Relaxed structures from a DFT study of these cases:
- Si in place of one Co atom 0.7 Å below the Si-terminated CoSi2(111) surface
- Si in place of one Co atom 3.8 Å below the Si-terminated CoSi2(111) surface

They can include metastable forms, forms that only their symmetry keeps from distorting, and reference structures, such as a clean host or a free molecule. Many lattices were held, and may come from another functional. Learned potentials proposed many of the starting structures, and made any amorphous part.

A slab (15 Co and 33 Si atoms), relaxed in rev-vdW-DF2 with the first 12 atoms held:
48
Lattice="7.5604 0 0 -3.7802 6.5475 0 0 0 24.3" pbc="T T F"
Si 0 2.183 5.5
Si 3.78 2.183 5.5
Si -1.89 5.456 5.5
Si 1.89 5.456 5.5
Co 1.89 1.091 6.272
Co 5.67 1.091 6.272
Co 0 4.365 6.272
Co 3.78 4.365 6.272
Si 0 0 7.043
Si 3.78 0 7.043
Si -1.89 3.274 7.043
Si 1.89 3.274 7.043
Si 5.671 1.091 8.545
Si 1.89 1.095 8.559
Si 0.004 4.363 8.559
Si 3.777 4.363 8.559
Co -0.001 0 9.359
Co 3.781 0 9.359
Co 1.89 3.273 9.404
Co 5.67 3.272 9.359
Si -0.006 2.179 10.176
Si 3.787 2.178 10.176
Si -1.89 5.456 10.151
Si 1.89 5.463 10.176
Si -1.89 3.28 11.656
Si 1.891 3.273 11.715
Si -3.774 6.544 11.655
Si -0.005 6.544 11.656
Co -0.019 2.171 12.512
Co 3.8 2.171 12.512
Co -1.89 5.456 12.476
Co 1.891 5.478 12.512
Si 1.891 1.089 13.239
Si 5.671 1.09 13.193
Si -0.001 4.365 13.239
Si 3.782 4.365 13.239
Si -1.889 5.456 14.728
Si 0.032 2.2 14.783
Si 3.75 2.2 14.783
Si 1.891 5.419 14.783
Co 1.891 1.097 15.581
Co 0.006 4.361 15.581
Co 3.776 4.361 15.581
Si 5.671 1.09 16.077
Si 1.891 3.273 16.176
Si -1.889 3.468 16.372
Si -3.61 6.449 16.372
Si -0.168 6.449 16.372

A slab (15 Co and 33 Si atoms), relaxed in rev-vdW-DF2 with the first 12 atoms held:
48
Lattice="7.5604 0 0 -3.7802 6.5475 0 0 0 24.3" pbc="T T F"
Si 0 2.183 5.5
Si 3.78 2.183 5.5
Si -1.89 5.456 5.5
Si 1.89 5.456 5.5
Co 1.89 1.091 6.272
Co 5.67 1.091 6.272
Co 0 4.365 6.272
Co 3.78 4.365 6.272
Si 0 0 7.043
Si 3.78 0 7.043
Si -1.89 3.274 7.043
Si 1.89 3.274 7.043
Si 5.67 1.097 8.547
Si -0.006 4.362 8.547
Si 3.786 4.362 8.546
Si 1.89 1.091 8.564
Co -1.89 3.273 9.374
Co 1.89 3.283 9.386
Co 0.008 6.542 9.386
Co 3.772 6.542 9.386
Si -0.012 2.189 10.143
Si 3.792 2.189 10.143
Si -1.89 5.442 10.143
Si 1.89 5.456 10.052
Si 0.107 0.061 11.655
Si 3.672 0.061 11.655
Si 1.889 3.148 11.655
Si 5.67 3.272 11.667
Co -0.002 2.182 12.492
Co 3.781 2.182 12.492
Co -1.89 5.454 12.492
Si 1.889 5.455 12.55
Si 1.89 1.09 13.34
Si 5.669 1.24 13.369
Si -0.13 4.288 13.368
Si 3.91 4.289 13.368
Si 0.017 2.171 14.868
Si 3.762 2.171 14.868
Si -1.891 5.475 14.868
Si 1.889 5.454 15.059
Co 1.889 1.09 15.632
Co 5.67 1.097 15.622
Co -0.007 4.36 15.622
Co 3.786 4.36 15.622
Si 0.017 0.009 16.344
Si 3.761 0.009 16.344
Si 1.89 3.251 16.344
Si 5.67 3.272 16.324
